Relaxed point defects in HfO2 (Pca21)

Each is one defect in a periodic cell, named by the atoms that it adds and removes. Nearby atoms may have rearranged, and its site needn't be the most stable one. Unless it was free, the lattice is the bulk crystal's, which may come from another functional.

Te in place of one Hf atom (Hf31O64Te, charge -2), relaxed in HSE06:
96
Lattice="10.4936 0 0 5.2468 -10.0611 0 5.2468 0 -10.1195" pbc="T T T"
Hf 13.271 -6.165 -10.103
Hf 15.911 -3.834 -10.1
Te 10.776 -8.399 -9.996
O 14.537 -9.882 -8.884
O 9.264 -4.854 -8.889
O 14.525 -4.876 -8.863
O 11.858 -0.197 -8.894
O 19.653 -9.909 -8.833
O 11.895 -5.213 -8.826
O 17.143 -5.211 -8.846
O 6.707 -0.129 -8.82
O 16.431 -7.884 -8.311
O 8.602 -7.223 -8.335
O 13.719 -7.225 -8.286
O 11.2 -2.862 -8.329
O 5.959 -2.835 -8.308
O 8.582 -2.185 -8.32
O 13.844 -2.225 -8.329
Hf 18.187 -8.926 -7.635
Hf 15.554 -6.21 -7.583
Hf 7.706 -3.852 -7.598
Hf 12.939 -3.856 -7.581
Hf 10.311 -1.181 -7.628
Hf 5.073 -1.104 -7.64
Hf 12.952 -8.932 -7.474
Hf 10.311 -6.295 -7.51
O 11.064 -8.158 -7.235
O 9.084 -4.877 -6.361
O 11.72 -0.197 -6.387
O 9.088 -9.874 -6.34
O 14.375 -9.905 -6.345
O 11.718 -5.266 -6.294
O 6.439 -5.22 -6.34
O 14.329 -4.84 -6.346
O 6.535 -0.337 -6.287
O 7.189 -7.889 -5.807
O 15.062 -7.181 -5.797
O 7.203 -2.914 -5.762
O 12.406 -2.871 -5.789
O 4.542 -2.17 -5.822
O 9.794 -2.203 -5.815
O 9.767 -7.079 -5.552
O 12.637 -8.028 -5.451
Hf 10.735 -8.831 -5.163
Hf 15.932 -8.891 -5.095
Hf 5.426 -3.822 -5.09
Hf 13.311 -1.17 -5.094
Hf 8.014 -6.205 -5.023
Hf 13.306 -6.191 -5.022
Hf 10.663 -3.867 -5.044
Hf 8.064 -1.196 -5.045
O 11.903 -0.154 -3.908
O 9.285 -9.856 -3.846
O 14.553 -9.863 -3.847
O 6.645 -5.175 -3.794
O 11.907 -5.194 -3.78
O 9.266 -4.823 -3.793
O 14.529 -4.812 -3.839
O 6.655 -0.192 -3.796
O 5.951 -7.861 -3.304
O 5.942 -2.828 -3.275
O 11.182 -2.833 -3.26
O 3.325 -2.155 -3.288
O 8.584 -2.2 -3.285
O 11.157 -7.882 -3.213
O 8.526 -7.168 -3.19
O 13.832 -7.142 -3.218
Hf 7.697 -8.951 -2.603
Hf 12.925 -8.87 -2.574
Hf 5.072 -6.151 -2.598
Hf 5.077 -1.125 -2.557
Hf 10.28 -6.213 -2.529
Hf 7.685 -3.825 -2.525
Hf 12.912 -3.802 -2.523
Hf 10.317 -1.119 -2.484
O 1.446 -0.409 -1.452
O 14.136 -10.05 -1.434
O 9.121 -9.805 -1.292
O 6.434 -5.205 -1.256
O 11.676 -5.209 -1.265
O 3.813 -4.774 -1.311
O 9.049 -4.819 -1.259
O 6.397 -0.153 -1.28
O 7.217 -7.852 -0.841
O 4.47 -7.043 -0.838
O 12.421 -7.875 -0.716
O 9.781 -7.154 -0.678
O 1.93 -2.907 -0.672
O 7.138 -2.842 -0.741
O 9.801 -2.176 -0.715
O 4.524 -2.149 -0.746
Hf 10.654 -8.873 -0.024
Hf 13.251 -6.14 -0.025
Hf 5.386 -3.844 -0.002
Hf 2.784 -1.125 -0.038
Hf 8.036 -1.147 -0.016

Te in place of one Hf atom (Hf31O64Te, charge -3, atomic moments summing to 0.7 μB), relaxed in HSE06:
96
Lattice="10.4936 0 0 5.2468 -10.0611 0 5.2468 0 -10.1195" pbc="T T T"
Hf 13.238 -6.186 -10.053
Hf 15.904 -3.851 -10.087
Hf 10.634 -3.801 -10.099
Hf 13.307 -1.128 -10.116
Te 10.959 -8.126 -9.749
O 14.506 -9.88 -8.884
O 17.165 -5.232 -8.852
O 9.295 -4.874 -8.88
O 14.551 -4.893 -8.853
O 11.837 -0.2 -8.896
O 19.626 -9.963 -8.786
O 11.942 -5.116 -8.809
O 6.735 -0.392 -8.691
O 16.426 -7.904 -8.308
O 8.571 -7.211 -8.319
O 5.939 -2.912 -8.269
O 11.223 -2.832 -8.3
O 13.87 -2.257 -8.348
O 8.631 -2.244 -8.34
O 13.758 -7.209 -8.244
Hf 18.205 -8.937 -7.638
Hf 15.572 -6.221 -7.582
Hf 7.703 -3.862 -7.597
Hf 12.968 -3.838 -7.556
Hf 10.302 -1.179 -7.623
Hf 5.085 -1.13 -7.624
Hf 12.928 -8.963 -7.522
Hf 10.321 -6.247 -7.532
O 11.022 -8.201 -7.391
O 11.731 -0.211 -6.386
O 9.095 -9.877 -6.311
O 14.359 -9.913 -6.349
O 11.72 -5.253 -6.291
O 6.455 -5.233 -6.323
O 9.089 -4.858 -6.348
O 14.347 -4.842 -6.331
O 6.511 -0.308 -6.228
O 7.201 -7.898 -5.822
O 15.064 -7.192 -5.802
O 7.204 -2.898 -5.771
O 12.417 -2.868 -5.761
O 4.539 -2.19 -5.803
O 9.802 -2.193 -5.796
O 9.788 -7.094 -5.621
O 12.584 -7.986 -5.545
Hf 10.725 -8.84 -5.151
Hf 15.937 -8.895 -5.116
Hf 5.444 -3.836 -5.075
Hf 13.321 -1.171 -5.073
Hf 8.036 -6.217 -5.034
Hf 13.314 -6.196 -5.033
Hf 10.671 -3.858 -5.029
Hf 8.063 -1.188 -5.026
O 11.906 -0.164 -3.895
O 9.312 -9.868 -3.834
O 14.564 -9.861 -3.84
O 6.688 -5.168 -3.782
O 11.928 -5.186 -3.778
O 9.293 -4.831 -3.783
O 14.559 -4.822 -3.82
O 6.685 -0.169 -3.765
O 5.958 -7.849 -3.399
O 8.581 -7.201 -3.265
O 13.831 -7.156 -3.262
O 5.95 -2.808 -3.283
O 3.326 -2.151 -3.261
O 8.587 -2.196 -3.271
O 11.18 -7.868 -3.224
O 11.188 -2.827 -3.245
Hf 7.681 -8.93 -2.609
Hf 5.097 -6.185 -2.58
Hf 12.95 -8.856 -2.537
Hf 10.28 -6.219 -2.513
Hf 7.684 -3.818 -2.496
Hf 12.92 -3.811 -2.51
Hf 5.087 -1.12 -2.539
Hf 10.325 -1.108 -2.466
O 14.176 -10.025 -1.401
O 1.397 -0.324 -1.403
O 9.098 -9.787 -1.287
O 11.67 -5.208 -1.259
O 3.795 -4.763 -1.283
O 6.401 -0.137 -1.272
O 6.381 -5.129 -1.244
O 9.024 -4.834 -1.248
O 7.147 -7.657 -1.089
O 4.431 -7.118 -0.929
O 12.392 -7.865 -0.715
O 9.761 -7.165 -0.671
O 1.914 -2.887 -0.674
O 7.132 -2.803 -0.739
O 9.8 -2.191 -0.717
O 4.521 -2.125 -0.742
Hf 10.642 -8.876 -0.017
Hf 13.286 -6.167 -0.026
Hf 2.751 -1.118 -0.032

Te in place of one Hf atom (Hf31O64Te, charge -4), loosely relaxed in HSE06:
96
Lattice="10.4936 0 0 5.2468 -10.0611 0 5.2468 0 -10.1195" pbc="T T T"
Hf 15.894 -3.863 -10.083
Hf 10.605 -3.775 -10.092
Hf 13.309 -1.127 -10.103
Hf 13.218 -6.244 -9.995
Te 11.184 -8.136 -9.679
O 14.492 -9.89 -8.874
O 9.294 -4.882 -8.866
O 14.535 -4.891 -8.854
O 11.833 -0.202 -8.895
O 19.633 -9.975 -8.777
O 17.15 -5.235 -8.847
O 11.935 -5.103 -8.809
O 6.734 -0.506 -8.635
O 8.65 -2.276 -8.356
O 16.423 -7.915 -8.302
O 8.561 -7.202 -8.312
O 11.233 -2.827 -8.28
O 13.869 -2.26 -8.337
O 13.802 -7.162 -8.154
O 5.916 -2.951 -8.248
Hf 12.924 -8.953 -7.552
Hf 18.22 -8.936 -7.646
Hf 10.318 -6.239 -7.556
Hf 15.592 -6.214 -7.58
Hf 7.693 -3.866 -7.594
Hf 12.972 -3.846 -7.555
Hf 10.297 -1.187 -7.617
Hf 5.085 -1.149 -7.603
O 11.017 -8.198 -7.483
O 14.357 -9.918 -6.354
O 11.745 -0.227 -6.393
O 9.104 -9.875 -6.302
O 6.473 -5.236 -6.304
O 11.721 -5.245 -6.301
O 9.094 -4.854 -6.344
O 14.37 -4.824 -6.319
O 6.503 -0.281 -6.204
O 7.219 -7.905 -5.842
O 15.086 -7.193 -5.809
O 7.205 -2.882 -5.779
O 12.431 -2.872 -5.75
O 4.55 -2.195 -5.778
O 9.808 -2.194 -5.79
O 9.806 -7.106 -5.658
O 12.557 -7.961 -5.601
Hf 15.938 -8.909 -5.151
Hf 10.734 -8.838 -5.124
Hf 13.341 -6.201 -5.05
Hf 13.332 -1.175 -5.068
Hf 8.05 -6.223 -5.044
Hf 5.455 -3.851 -5.046
Hf 10.683 -3.862 -5.028
Hf 8.064 -1.179 -5.013
O 11.926 -0.166 -3.9
O 9.329 -9.874 -3.828
O 14.596 -9.887 -3.847
O 6.738 -5.158 -3.778
O 11.956 -5.185 -3.783
O 9.326 -4.85 -3.783
O 14.596 -4.848 -3.787
O 6.717 -0.138 -3.742
O 5.964 -7.862 -3.484
O 13.848 -7.204 -3.354
O 8.612 -7.227 -3.306
O 5.957 -2.784 -3.285
O 3.33 -2.155 -3.251
O 8.589 -2.21 -3.272
O 11.191 -7.853 -3.225
O 11.193 -2.83 -3.244
Hf 7.656 -8.906 -2.618
Hf 12.969 -8.812 -2.492
Hf 5.135 -6.27 -2.526
Hf 10.271 -6.217 -2.5
Hf 7.677 -3.822 -2.467
Hf 12.934 -3.821 -2.503
Hf 5.09 -1.113 -2.531
Hf 10.321 -1.123 -2.468
O 14.165 -10.042 -1.404
O 1.376 -0.299 -1.405
O 9.065 -9.76 -1.285
O 6.995 -7.475 -1.292
O 11.66 -5.21 -1.26
O 6.323 -5.051 -1.251
O 6.385 -0.132 -1.26
O 9.011 -4.85 -1.25
O 3.773 -4.702 -1.228
O 14.736 -7.15 -1.04
O 12.316 -7.857 -0.708
O 9.7 -7.19 -0.662
O 1.889 -2.865 -0.675
O 7.12 -2.78 -0.727
O 9.787 -2.204 -0.716
O 4.511 -2.087 -0.736
Hf 10.624 -8.886 -0.007
Hf 13.31 -6.185 -0.026
Hf 2.727 -1.105 -0.031

V in place of one Hf atom (Hf31O64V, charge -3), loosely relaxed in r2SCAN:
96
Lattice="10.4936 0 0 5.2468 -10.0611 0 5.2468 0 -10.1195" pbc="T T T"
Hf 15.898 -3.882 -10.114
Hf 10.659 -3.822 -10.112
Hf 13.153 -6.345 -9.995
V 10.923 -8.358 -9.674
O 14.521 -9.856 -8.904
O 19.764 -9.799 -8.911
O 9.277 -4.801 -8.875
O 11.894 -0.172 -8.902
O 6.641 -0.108 -8.901
O 17.161 -5.213 -8.845
O 11.924 -5.126 -8.796
O 14.545 -4.827 -8.823
O 16.429 -7.885 -8.306
O 8.566 -7.16 -8.285
O 5.961 -2.82 -8.318
O 11.215 -2.816 -8.314
O 8.564 -2.142 -8.306
O 13.843 -2.132 -8.306
O 13.785 -7.128 -8.148
Hf 18.228 -8.891 -7.654
Hf 5.097 -1.072 -7.679
Hf 12.904 -8.876 -7.572
O 11.022 -8.109 -7.627
Hf 10.359 -6.216 -7.584
Hf 15.591 -6.179 -7.573
Hf 7.707 -3.838 -7.599
Hf 12.986 -3.82 -7.572
Hf 10.312 -1.147 -7.629
O 9.11 -9.855 -6.363
O 14.373 -9.871 -6.37
O 11.746 -0.194 -6.4
O 6.464 -5.204 -6.313
O 11.742 -5.232 -6.295
O 9.094 -4.835 -6.339
O 14.352 -4.809 -6.3
O 6.517 -0.266 -6.324
O 7.199 -7.888 -5.816
O 15.077 -7.167 -5.756
O 7.191 -2.88 -5.765
O 12.421 -2.857 -5.767
O 4.56 -2.162 -5.804
O 9.814 -2.175 -5.807
O 12.521 -7.956 -5.579
O 9.802 -7.119 -5.629
Hf 10.696 -8.853 -5.122
Hf 15.93 -8.896 -5.123
Hf 8.069 -1.175 -5.073
Hf 13.324 -1.162 -5.099
Hf 8.044 -6.206 -5.037
Hf 13.321 -6.191 -5.023
Hf 10.673 -3.864 -5.042
Hf 5.43 -3.832 -5.041
O 14.544 -9.867 -3.861
O 11.899 -0.177 -3.903
O 9.294 -9.876 -3.849
O 6.685 -5.201 -3.766
O 11.924 -5.21 -3.778
O 9.3 -4.854 -3.786
O 14.562 -4.855 -3.779
O 6.665 -0.197 -3.809
O 5.936 -7.892 -3.337
O 3.326 -2.177 -3.281
O 8.585 -2.217 -3.301
O 11.15 -7.908 -3.204
O 8.536 -7.204 -3.213
O 13.814 -7.177 -3.201
O 11.194 -2.862 -3.241
O 5.945 -2.843 -3.241
Hf 7.629 -8.935 -2.558
Hf 5.072 -1.146 -2.553
Hf 12.941 -8.888 -2.549
Hf 5.09 -6.255 -2.477
Hf 10.266 -6.228 -2.488
Hf 7.715 -3.86 -2.492
Hf 12.938 -3.847 -2.51
Hf 10.318 -1.139 -2.504
O 14.193 -10.027 -1.422
O 1.364 -0.385 -1.42
O 9.09 -9.829 -1.3
O 11.684 -5.245 -1.258
O 3.821 -4.838 -1.271
O 9.057 -4.846 -1.251
O 6.406 -0.171 -1.287
O 6.419 -5.194 -1.224
O 7.054 -7.882 -0.872
O 12.401 -7.888 -0.713
O 4.526 -7.212 -0.727
O 1.938 -2.916 -0.679
O 7.156 -2.819 -0.727
O 4.516 -2.154 -0.743
O 9.797 -2.199 -0.72
O 9.726 -7.202 -0.646
Hf 10.653 -8.887 -0.027
Hf 13.327 -6.211 -0.004
Hf 2.741 -1.123 -0.048
Hf 8.071 -1.123 -0.022

V in place of one Hf atom (Hf31O64V, charge -2, atomic moments summing to 2.7 μB), loosely relaxed in r2SCAN:
96
Lattice="10.4936 0 0 5.2468 -10.0611 0 5.2468 0 -10.1195" pbc="T T T"
Hf 18.58 -6.239 -10.116
Hf 15.922 -3.871 -10.109
Hf 10.655 -3.841 -10.118
Hf 13.295 -1.161 -10.116
V 10.819 -8.799 -9.933
O 14.515 -9.874 -8.873
O 19.731 -9.882 -8.867
O 11.906 -5.221 -8.851
O 9.283 -4.829 -8.852
O 11.88 -0.201 -8.872
O 17.153 -5.227 -8.849
O 14.535 -4.841 -8.846
O 6.669 -0.223 -8.808
O 16.446 -7.899 -8.305
O 8.565 -7.181 -8.275
O 13.827 -7.208 -8.318
O 5.948 -2.861 -8.303
O 11.203 -2.86 -8.307
O 8.576 -2.181 -8.304
O 13.828 -2.186 -8.293
O 11.206 -7.874 -8.088
Hf 12.929 -8.883 -7.576
Hf 18.214 -8.909 -7.627
Hf 10.311 -6.189 -7.557
Hf 15.576 -6.21 -7.593
Hf 7.689 -3.857 -7.59
Hf 12.948 -3.859 -7.581
Hf 10.309 -1.172 -7.611
Hf 5.072 -1.135 -7.625
O 11.719 -0.201 -6.355
O 9.092 -9.861 -6.331
O 14.338 -9.882 -6.344
O 6.443 -5.219 -6.32
O 11.701 -5.211 -6.309
O 9.063 -4.837 -6.309
O 14.324 -4.844 -6.321
O 6.457 -0.195 -6.305
O 7.183 -7.893 -5.794
O 15.042 -7.207 -5.793
O 7.167 -2.858 -5.777
O 12.417 -2.859 -5.768
O 4.545 -2.172 -5.776
O 9.798 -2.174 -5.797
O 12.45 -7.913 -5.701
O 9.801 -7.18 -5.724
Hf 15.93 -8.897 -5.088
Hf 8.053 -1.175 -5.057
Hf 13.302 -1.168 -5.064
Hf 10.674 -8.881 -5.049
Hf 8.037 -6.216 -5.039
Hf 13.308 -6.207 -5.036
Hf 5.42 -3.854 -5.046
Hf 10.664 -3.843 -5.034
O 9.292 -9.884 -3.804
O 14.548 -9.867 -3.832
O 6.692 -5.192 -3.794
O 11.922 -5.215 -3.791
O 9.305 -4.853 -3.788
O 14.547 -4.855 -3.784
O 6.672 -0.197 -3.787
O 11.904 -0.178 -3.832
O 5.952 -7.873 -3.299
O 3.322 -2.176 -3.251
O 8.589 -2.204 -3.297
O 11.183 -7.896 -3.232
O 8.574 -7.208 -3.24
O 13.814 -7.205 -3.239
O 11.198 -2.856 -3.235
O 5.947 -2.846 -3.247
Hf 7.653 -8.888 -2.501
Hf 12.949 -8.903 -2.521
Hf 5.068 -6.251 -2.466
Hf 10.32 -6.212 -2.522
Hf 12.942 -3.855 -2.513
Hf 7.702 -3.845 -2.525
Hf 5.068 -1.164 -2.522
Hf 10.323 -1.14 -2.491
O 14.195 -10.03 -1.379
O 9.075 -9.852 -1.272
O 6.446 -5.188 -1.263
O 11.703 -5.226 -1.271
O 3.828 -4.815 -1.258
O 9.07 -4.845 -1.267
O 1.271 -0.265 -1.309
O 6.397 -0.172 -1.264
O 7.201 -7.833 -0.776
O 12.412 -7.908 -0.706
O 4.518 -7.17 -0.73
O 9.811 -7.18 -0.706
O 1.926 -2.881 -0.695
O 7.152 -2.843 -0.729
O 4.524 -2.163 -0.721
O 9.791 -2.207 -0.71
Hf 10.647 -8.885 -0.002
Hf 8.031 -6.203 -0.004
Hf 2.755 -1.142 -0.014

V in place of one Hf atom (Hf63O128V, charge +1), loosely relaxed in r2SCAN:
192
Lattice="0 10.0611 10.1195 0 10.0611 -10.1195 -10.4936 10.0611 0" pbc="T T T"
O -1.015 10.309 -9.041
O -3.829 14.902 -8.849
O -6.452 15.271 -8.845
O -9.002 19.952 -8.814
O -1.907 12.93 -8.286
O -7.14 17.933 -8.3
Hf -0.131 8.913 -7.635
Hf -2.813 11.275 -7.563
Hf -5.434 13.918 -7.563
Hf -8.04 16.251 -7.577
O -1.401 10.253 -6.408
O -4.041 14.903 -6.321
O -6.67 15.269 -6.312
O -9.276 19.941 -6.322
O -0.695 7.902 -5.804
O -3.342 12.233 -5.777
O -5.961 12.912 -5.763
O -0.712 12.9 -5.802
O -8.576 17.262 -5.78
O -3.337 17.267 -5.789
O -5.951 17.941 -5.77
O -8.597 22.318 -5.824
Hf -2.441 8.892 -5.082
Hf -10.328 16.29 -5.069
Hf -10.315 21.292 -5.06
Hf -5.09 11.221 -5.036
Hf -7.702 13.905 -5.043
Hf -2.453 13.912 -5.048
Hf -5.076 16.26 -5.044
Hf -7.698 18.937 -5.045
O -1.197 5.222 -3.792
O -3.833 9.861 -3.798
O -6.46 10.248 -3.772
O -1.213 10.237 -3.832
O -9.094 14.894 -3.786
O -3.831 14.897 -3.793
O -6.461 15.264 -3.788
O -1.207 15.254 -3.799
O -9.082 19.927 -3.793
O -3.835 19.918 -3.795
O -6.459 20.3 -3.787
O -9.076 24.961 -3.788
O -1.918 7.867 -3.278
O -1.917 12.899 -3.258
O -1.904 17.91 -3.299
O -9.791 22.29 -3.263
O -7.174 22.969 -3.255
O -4.547 12.229 -3.242
O -7.185 12.91 -3.219
O -9.786 17.254 -3.249
O -4.547 17.256 -3.248
O -7.175 17.932 -3.249
Hf -0.149 3.873 -2.59
Hf -2.79 6.195 -2.508
Hf -5.429 8.874 -2.516
Hf -0.185 8.875 -2.54
Hf -8.072 11.248 -2.474
Hf -2.806 11.226 -2.53
Hf -5.424 13.908 -2.519
Hf -0.174 13.905 -2.522
Hf -8.041 16.261 -2.522
Hf -2.796 16.259 -2.532
Hf -5.43 18.94 -2.517
Hf -8.049 21.287 -2.519
O -1.617 20.122 -1.406
O -1.417 5.045 -1.251
O -4.062 9.871 -1.259
O -1.431 10.219 -1.283
O -4.05 14.894 -1.26
O -6.668 15.269 -1.258
O -1.428 15.26 -1.267
O -9.312 19.916 -1.257
O -4.135 19.956 -1.253
O -6.71 20.293 -1.252
O -9.293 24.971 -1.259
O -6.725 10.205 -1.247
O -9.305 14.846 -1.244
O -0.729 7.823 -0.758
O -8.597 27.379 -0.752
O -3.318 7.177 -0.712
O -5.946 7.878 -0.707
O -3.33 12.229 -0.719
O -5.968 12.894 -0.722
O -0.712 12.904 -0.721
O -8.581 17.234 -0.715
O -3.346 17.271 -0.748
O -5.974 17.928 -0.72
O -0.722 17.908 -0.722
O -8.587 22.297 -0.723
O -3.306 22.297 -0.721
O -5.958 22.971 -0.726
O -0.616 2.528 -0.621
O -8.559 12.201 -0.612
Hf -5.088 6.2 0.005
Hf -2.45 8.873 0.003
Hf -5.066 11.234 0.019
Hf -7.677 13.928 0.033
Hf -2.455 13.913 0.009
Hf -10.314 16.254 0.017
Hf -5.073 16.262 0.001
Hf -7.704 18.93 0.015
Hf -2.473 18.934 -0.018
Hf -10.32 21.291 0.007
Hf -5.094 21.295 0.012
Hf -7.702 23.971 0.007
Hf -10.324 26.32 0.001
Hf -2.519 3.841 0.061
Hf -7.689 8.866 0.056
V -10.196 11.335 0.129
O -1.197 10.234 1.249
O -1.204 5.207 1.267
O -3.808 9.87 1.268
O -6.41 10.237 1.288
O -9.078 14.89 1.288
O -3.818 14.921 1.272
O -6.445 15.274 1.272
O -1.201 15.291 1.27
O -9.065 19.933 1.282
O -3.77 19.979 1.269
O -6.43 20.292 1.275
O -9.073 24.961 1.27
O -9.778 12.22 1.708
O -4.53 7.198 1.808
O -1.905 7.879 1.801
O -4.53 12.244 1.806
O -7.157 12.917 1.824
O -1.909 12.918 1.813
O -9.78 17.263 1.798
O -4.514 17.292 1.788
O -7.155 17.938 1.822
O -1.89 17.999 1.815
O -9.786 22.291 1.818
O -4.535 22.325 1.804
O -7.161 22.965 1.812
O -9.758 27.34 1.791
Hf -2.796 6.219 2.547
Hf -0.165 8.887 2.536
Hf -2.786 11.234 2.535
Hf -0.169 13.915 2.54
Hf -2.78 16.291 2.535
Hf -8.04 21.293 2.549
Hf -0.181 3.889 2.559
Hf -5.389 8.872 2.551
Hf -7.977 11.218 2.556
Hf -5.405 13.922 2.55
Hf -8.041 16.273 2.557
Hf -5.414 18.941 2.552
O -1.414 5.204 3.789
O -4.031 9.879 3.796
O -6.652 10.236 3.808
O -1.407 10.248 3.775
O -9.297 14.919 3.81
O -4.035 14.915 3.801
O -6.663 15.275 3.801
O -1.418 15.28 3.799
O -9.286 19.927 3.829
O -4.042 19.943 3.798
O -6.664 20.305 3.81
O -9.29 24.969 3.802
O -0.712 7.876 4.314
O -3.328 12.237 4.345
O -5.959 12.905 4.337
O -3.333 17.277 4.33
O -5.953 17.947 4.35
O -8.575 22.293 4.343
O -0.703 12.918 4.354
O -8.576 17.272 4.35
Hf -2.441 8.888 5.058
Hf -5.073 11.231 5.075
Hf -7.7 13.919 5.069
Hf -2.452 13.915 5.069
Hf -10.324 16.286 5.094
Hf -5.069 16.268 5.078
Hf -7.702 18.952 5.093
Hf -10.321 21.296 5.075
O -1.204 10.245 6.288
O -3.817 14.905 6.336
O -6.45 15.269 6.326
O -9.075 19.918 6.409
O -4.555 12.242 6.858
O -1.894 12.911 6.893
O -9.795 17.267 6.877
O -4.531 17.25 6.891
O -7.149 17.929 6.865
O -9.777 22.307 6.868
Hf -0.225 8.901 7.631
Hf -2.816 11.222 7.582
Hf -5.429 13.912 7.595
Hf -8.057 16.269 7.592
O -4.06 14.899 8.866
O -6.681 15.279 8.861
O -9.481 20.111 8.981

V in place of one Hf atom (Hf63O128V, charge -1, atomic moments summing to 1.9 μB), loosely relaxed in r2SCAN:
192
Lattice="0 10.0611 10.1195 0 10.0611 -10.1195 -10.4936 10.0611 0" pbc="T T T"
O -1.218 10.269 -8.874
O -3.827 14.904 -8.856
O -6.454 15.278 -8.852
O -9.096 19.923 -8.842
O -1.927 12.935 -8.272
O -7.174 17.953 -8.3
Hf -0.178 8.916 -7.615
Hf -2.785 11.227 -7.601
Hf -5.414 13.917 -7.586
Hf -8.051 16.274 -7.578
O -1.414 10.25 -6.329
O -4.043 14.905 -6.323
O -6.669 15.275 -6.322
O -9.292 19.936 -6.321
O -0.705 7.886 -5.775
O -3.325 12.231 -5.772
O -5.952 12.918 -5.777
O -0.701 12.919 -5.77
O -8.577 17.263 -5.769
O -3.332 17.268 -5.778
O -5.956 17.948 -5.776
O -8.581 22.3 -5.78
Hf -2.442 8.882 -5.058
Hf -5.073 11.236 -5.053
Hf -2.451 13.915 -5.057
Hf -5.074 16.266 -5.054
Hf -7.702 18.949 -5.057
Hf -10.321 21.295 -5.055
Hf -7.702 13.915 -5.043
Hf -10.328 16.263 -5.041
O -1.2 5.202 -3.776
O -3.825 9.873 -3.795
O -6.447 10.242 -3.794
O -1.206 10.246 -3.795
O -9.066 14.911 -3.788
O -3.826 14.909 -3.792
O -6.447 15.28 -3.792
O -1.205 15.275 -3.789
O -9.077 19.938 -3.792
O -3.829 19.936 -3.793
O -6.455 20.308 -3.794
O -9.077 24.967 -3.79
O -1.914 17.943 -3.257
O -1.919 7.88 -3.246
O -4.541 12.236 -3.245
O -7.163 12.915 -3.247
O -1.918 12.916 -3.246
O -9.79 17.27 -3.243
O -4.544 17.268 -3.248
O -7.168 17.948 -3.247
O -9.791 22.297 -3.244
O -7.171 22.98 -3.247
Hf -0.176 3.811 -2.471
Hf -2.793 6.191 -2.517
Hf -5.425 8.887 -2.518
Hf -0.176 8.884 -2.524
Hf -8.077 11.247 -2.49
Hf -2.801 11.235 -2.526
Hf -5.428 13.915 -2.521
Hf -0.176 13.921 -2.522
Hf -8.047 16.262 -2.52
Hf -2.795 16.278 -2.517
Hf -5.421 18.948 -2.523
Hf -8.046 21.299 -2.522
O -4.043 9.875 -1.263
O -1.422 10.247 -1.266
O -6.664 10.252 -1.265
O -9.297 14.922 -1.259
O -4.047 14.905 -1.262
O -6.672 15.274 -1.261
O -1.423 15.274 -1.261
O -9.296 19.939 -1.264
O -4.064 19.939 -1.263
O -6.676 20.307 -1.263
O -9.292 24.966 -1.258
O -1.423 5.208 -1.247
O -0.712 2.822 -0.701
O -3.332 7.206 -0.718
O -5.96 7.886 -0.714
O -0.711 7.886 -0.717
O -3.333 12.236 -0.717
O -8.592 12.265 -0.744
O -5.956 12.917 -0.715
O -0.711 12.917 -0.716
O -8.582 17.274 -0.716
O -3.334 17.272 -0.718
O -5.961 17.946 -0.717
O -0.709 17.935 -0.713
O -8.581 22.298 -0.715
O -3.343 22.288 -0.714
O -5.961 22.977 -0.72
O -8.578 27.328 -0.712
Hf -2.419 3.816 0.016
Hf -5.074 6.202 0.007
Hf -7.722 8.908 0.002
Hf -2.455 8.886 0.006
Hf -5.082 11.236 0.003
Hf -7.716 13.904 0.008
Hf -2.457 13.92 0.007
Hf -10.325 16.266 0.011
Hf -5.074 16.269 0.007
Hf -7.701 18.947 0.009
Hf -2.437 18.972 0.003
Hf -10.325 21.297 0.006
Hf -5.08 21.297 0.007
Hf -7.697 23.982 0.007
Hf -10.323 26.332 0.013
V -10.263 11.236 0.071
O -1.198 5.216 1.275
O -3.836 9.876 1.265
O -1.212 10.247 1.263
O -6.465 10.252 1.262
O -9.073 14.914 1.269
O -3.828 14.908 1.268
O -6.449 15.284 1.272
O -1.207 15.276 1.27
O -9.081 19.938 1.265
O -3.84 19.931 1.263
O -6.459 20.309 1.267
O -9.076 24.964 1.271
O -4.544 7.207 1.814
O -1.92 7.883 1.809
O -9.772 12.243 1.798
O -4.543 12.237 1.81
O -7.162 12.918 1.812
O -1.919 12.916 1.811
O -9.786 17.272 1.815
O -4.542 17.266 1.819
O -7.165 17.95 1.815
O -1.916 17.953 1.816
O -9.791 22.298 1.811
O -4.541 22.295 1.812
O -7.162 22.977 1.809
O -9.794 27.327 1.815
Hf -0.166 3.843 2.532
Hf -2.797 6.195 2.534
Hf -5.431 8.888 2.535
Hf -0.178 8.887 2.535
Hf -8.064 11.235 2.522
Hf -2.803 11.236 2.539
Hf -5.424 13.92 2.535
Hf -0.175 13.919 2.542
Hf -8.042 16.267 2.54
Hf -2.794 16.274 2.538
Hf -5.417 18.951 2.536
Hf -8.042 21.298 2.536
O -1.42 5.22 3.803
O -4.047 9.876 3.795
O -6.671 10.249 3.794
O -1.422 10.244 3.789
O -9.291 14.91 3.8
O -4.044 14.907 3.797
O -6.666 15.279 3.798
O -1.423 15.277 3.802
O -9.288 19.935 3.795
O -4.037 19.934 3.795
O -6.664 20.308 3.795
O -9.296 24.968 3.801
O -0.708 7.887 4.335
O -3.332 12.239 4.342
O -5.955 12.92 4.345
O -0.713 12.91 4.334
O -8.575 17.27 4.35
O -3.332 17.265 4.345
O -5.954 17.949 4.345
O -8.576 22.3 4.329
Hf -2.447 8.885 5.073
Hf -5.076 11.237 5.068
Hf -7.7 13.918 5.065
Hf -2.444 13.915 5.077
Hf -10.324 16.275 5.076
Hf -5.075 16.267 5.07
Hf -7.697 18.957 5.078
Hf -10.32 21.295 5.063
O -1.201 10.25 6.313
O -3.829 14.906 6.324
O -6.453 15.277 6.328
O -9.08 19.939 6.334
O -9.786 22.307 6.837
O -4.549 12.237 6.87
O -1.923 12.908 6.874
O -9.793 17.272 6.883
O -4.54 17.264 6.876
O -7.165 17.947 6.875
Hf -0.172 8.919 7.628
Hf -2.789 11.225 7.607
Hf -5.416 13.916 7.599
Hf -8.053 16.274 7.601
O -1.455 10.2 8.818
O -4.044 14.904 8.854
O -6.669 15.278 8.855
O -9.282 19.948 8.879
